Relaxed structures from a DFT study of SiH2(NEt2)2 adsorbed on fluorinated wurtzite ZnO(10-10), with 11.9 F per nm²

They can include metastable forms and reference structures, such as a clean host or a free molecule. Learned potentials proposed many of the starting structures, and made any amorphous part.

A slab (C8F48H22N2O72SiZn96, net moment 0.2 μB), relaxed in r2SCAN+rVV10 with the first 108 atoms held:
249
Lattice="13.9097 0 0 -5.8234 14.46 0 0 0 37" pbc="T T F"
F 13.657 0.016 5
F 5.731 2.426 5
F 11.716 4.836 5
F 3.79 7.246 5
F 9.775 9.656 5
F 1.849 12.066 5
F 2.727 1.533 5.566
F 8.711 3.943 5.566
F 0.785 6.353 5.566
F 6.77 8.763 5.566
F -1.156 11.173 5.566
F 4.829 13.583 5.566
Zn 1.245 0.408 6.164
Zn 7.229 2.818 6.164
Zn -0.696 5.228 6.164
Zn 5.288 7.638 6.164
Zn -2.637 10.048 6.164
Zn 3.347 12.458 6.164
Zn 4.421 1.987 6.353
Zn 10.405 4.397 6.353
Zn 2.48 6.807 6.353
Zn 8.464 9.217 6.353
Zn 0.539 11.627 6.353
Zn 6.523 14.037 6.353
O 8.132 1.248 6.753
O 0.207 3.658 6.753
O 6.191 6.068 6.753
O -1.734 8.478 6.753
O 4.25 10.888 6.753
O -3.675 13.298 6.753
F 5.126 0.111 6.923
F 11.11 2.521 6.923
F 3.185 4.931 6.923
F 9.169 7.341 6.923
F 1.244 9.751 6.923
F 7.228 12.161 6.923
Zn 7.046 0.009 7.645
O 13.606 0.582 7.563
Zn -0.88 2.418 7.645
O 5.681 2.992 7.563
Zn 5.105 4.829 7.645
O 11.665 5.402 7.563
Zn -2.821 7.239 7.645
O 3.74 7.812 7.563
Zn 3.163 9.649 7.645
O 9.724 10.222 7.563
Zn -4.762 12.059 7.645
O 1.798 12.632 7.563
Zn 9.713 1.339 7.679
Zn 1.788 3.749 7.679
Zn 7.772 6.159 7.679
Zn -0.153 8.569 7.679
Zn 5.831 10.979 7.679
Zn -2.094 13.389 7.679
F 2.922 2.118 7.988
F 8.906 4.528 7.988
F 0.981 6.938 7.988
F 6.965 9.348 7.988
F -0.961 11.758 7.988
F 5.024 14.168 7.988
Zn 13.888 0.024 9.412
Zn 5.962 2.434 9.412
Zn 11.947 4.844 9.412
Zn 4.021 7.254 9.412
Zn 10.005 9.664 9.412
Zn 2.08 12.074 9.412
O 6.696 0.603 9.505
O 12.681 3.013 9.505
O 4.755 5.423 9.505
O 10.739 7.833 9.505
O 2.814 10.243 9.505
O 8.798 12.653 9.505
O 9.691 1.833 9.573
O 1.766 4.242 9.573
O 7.75 6.652 9.573
O -0.175 9.062 9.573
O 5.809 11.473 9.573
O -2.116 13.883 9.573
Zn 3 1.22 9.766
Zn 8.985 3.63 9.766
Zn 1.059 6.04 9.766
Zn 7.043 8.45 9.766
Zn -0.882 10.86 9.766
Zn 5.102 13.27 9.766
Zn 8.406 0.615 10.447
Zn 11.454 1.827 10.44
Zn 0.481 3.025 10.447
Zn 3.529 4.237 10.44
Zn 6.465 5.435 10.447
Zn 9.513 6.647 10.44
Zn -1.46 7.845 10.447
Zn 1.588 9.057 10.44
Zn 4.524 10.255 10.447
Zn 7.572 11.467 10.44
Zn -3.401 12.665 10.447
Zn -0.353 13.877 10.44
O 12.227 0.025 10.519
O 1.209 1.193 10.48
O 4.302 2.435 10.519
O 7.193 3.603 10.48
O 10.286 4.845 10.519
O -0.732 6.013 10.48
O 2.361 7.255 10.519
O 5.252 8.423 10.48
O 8.345 9.665 10.519
O -2.673 10.833 10.48
O 0.42 12.075 10.519
O 3.311 13.243 10.48
O 5.275 0.007 12.315
Zn 1.425 0.594 12.341
O 8.161 1.177 12.346
O 11.266 2.419 12.314
Zn 7.411 3.005 12.341
O 0.236 3.586 12.349
O 3.338 4.827 12.315
Zn -0.511 5.414 12.341
O 6.218 5.998 12.349
O 9.322 7.24 12.314
Zn 5.472 7.827 12.343
O -1.704 8.41 12.347
O 1.399 9.649 12.313
Zn -2.455 10.239 12.343
O 4.281 10.818 12.348
O 7.383 12.06 12.315
Zn 3.532 12.646 12.342
O -3.648 13.227 12.35
Zn 4.528 1.824 12.369
Zn 10.518 4.235 12.372
Zn 2.591 6.644 12.37
Zn 8.57 9.055 12.372
Zn 0.647 11.463 12.37
Zn 6.632 13.875 12.372
Zn 9.961 1.199 13.043
Zn 2.033 3.611 13.049
Zn 8.018 6.018 13.042
Zn 0.095 8.428 13.041
Zn 6.077 10.846 13.052
Zn -1.852 13.254 13.055
O 2.739 1.804 13.215
O 8.726 4.214 13.211
O 0.802 6.624 13.217
O 6.782 9.039 13.219
O -1.141 11.449 13.217
O 4.844 13.854 13.217
O 13.663 0.589 13.347
O 5.734 3 13.338
O 11.725 5.412 13.344
O 3.795 7.82 13.344
O 9.778 10.233 13.34
O 1.855 12.639 13.339
Zn 6.936 0.004 13.409
Zn 12.92 2.417 13.421
Zn 4.994 4.827 13.419
Zn 10.981 7.237 13.412
Zn 3.056 9.648 13.414
Zn 9.036 12.06 13.422
F 9.873 2.063 14.843
F 7.93 6.902 14.837
F 0.021 9.311 14.837
F 1.945 4.48 14.853
F 5.993 11.722 14.85
F -1.95 14.116 14.864
Zn 2.749 1.319 15.098
Zn 8.742 3.712 15.094
Zn 0.821 6.139 15.102
Zn 6.795 8.553 15.106
Zn -1.117 10.959 15.1
Zn 4.863 13.375 15.107
Zn 6.077 2.389 15.182
Zn -1.834 4.814 15.194
Zn 4.144 7.216 15.19
Zn -3.785 9.629 15.184
Zn 2.207 12.047 15.186
Zn -5.722 14.449 15.195
O 6.653 0.549 15.266
O 12.643 2.972 15.277
O 4.711 5.375 15.278
O 10.699 7.789 15.27
O 2.78 10.205 15.271
O 8.765 12.608 15.284
F 12.085 0.082 15.902
F 4.15 2.482 15.894
F 10.141 4.884 15.877
F 2.214 7.312 15.91
F 8.2 9.714 15.899
F 0.284 12.113 15.914
O 1.203 1.222 16.088
O 7.189 3.611 16.071
O -0.729 6.047 16.087
O 5.24 8.45 16.083
O -2.67 10.849 16.077
O 3.305 13.278 16.081
Zn 9.417 6.752 16.426
Zn 1.504 9.191 16.441
Zn 11.382 1.959 16.471
Zn 3.448 4.352 16.464
Zn 7.504 11.589 16.474
Zn -0.423 13.997 16.462
Zn 8.216 0.4 16.632
Zn 0.283 2.793 16.648
Zn 6.271 5.18 16.638
Zn -1.668 7.614 16.636
Zn 4.332 10.032 16.631
Zn -3.589 12.421 16.646
F 9.697 1.504 17.278
F 1.755 3.924 17.292
F 7.74 6.303 17.264
F -0.195 8.752 17.262
F 5.817 11.129 17.28
F -2.079 13.488 17.303
F 12.702 2.387 17.834
F 4.789 4.734 17.821
F 10.747 7.101 17.793
F 2.828 9.615 17.819
F 8.838 11.984 17.834
F 0.897 14.455 17.817
H 0.951 6.701 18.458
H -2.401 10.066 18.478
H -0.407 11.158 18.685
H -0.229 4.908 18.953
H -1.68 5.922 19.049
H 3.287 6.014 19.083
H 1.877 8 19.197
H 1.122 10.474 19.223
C 1.411 7.033 19.399
C -2.761 9.712 19.448
H -2.702 8.624 19.461
H -3.809 10.004 19.54
C -0.999 5.293 19.624
C 0.208 10.963 19.572
H 1.09 12.935 19.574
C 2.486 6.038 19.823
H 2.089 5.026 19.912
H -1.562 4.436 19.996
C 0.573 12.272 20.267
N 0.385 7.229 20.414
N -0.51 10.055 20.463
C -1.937 10.305 20.587
H -2.093 11.389 20.63
H -0.317 12.793 20.622
C -0.398 6.058 20.793
H 2.921 6.33 20.782
H 1.221 12.076 21.122
Si 0.299 8.746 21.242
H 0.239 5.377 21.377
H 1.697 9.206 21.416
H -1.19 6.39 21.468
H -2.281 9.895 21.541
H -0.446 8.476 22.494
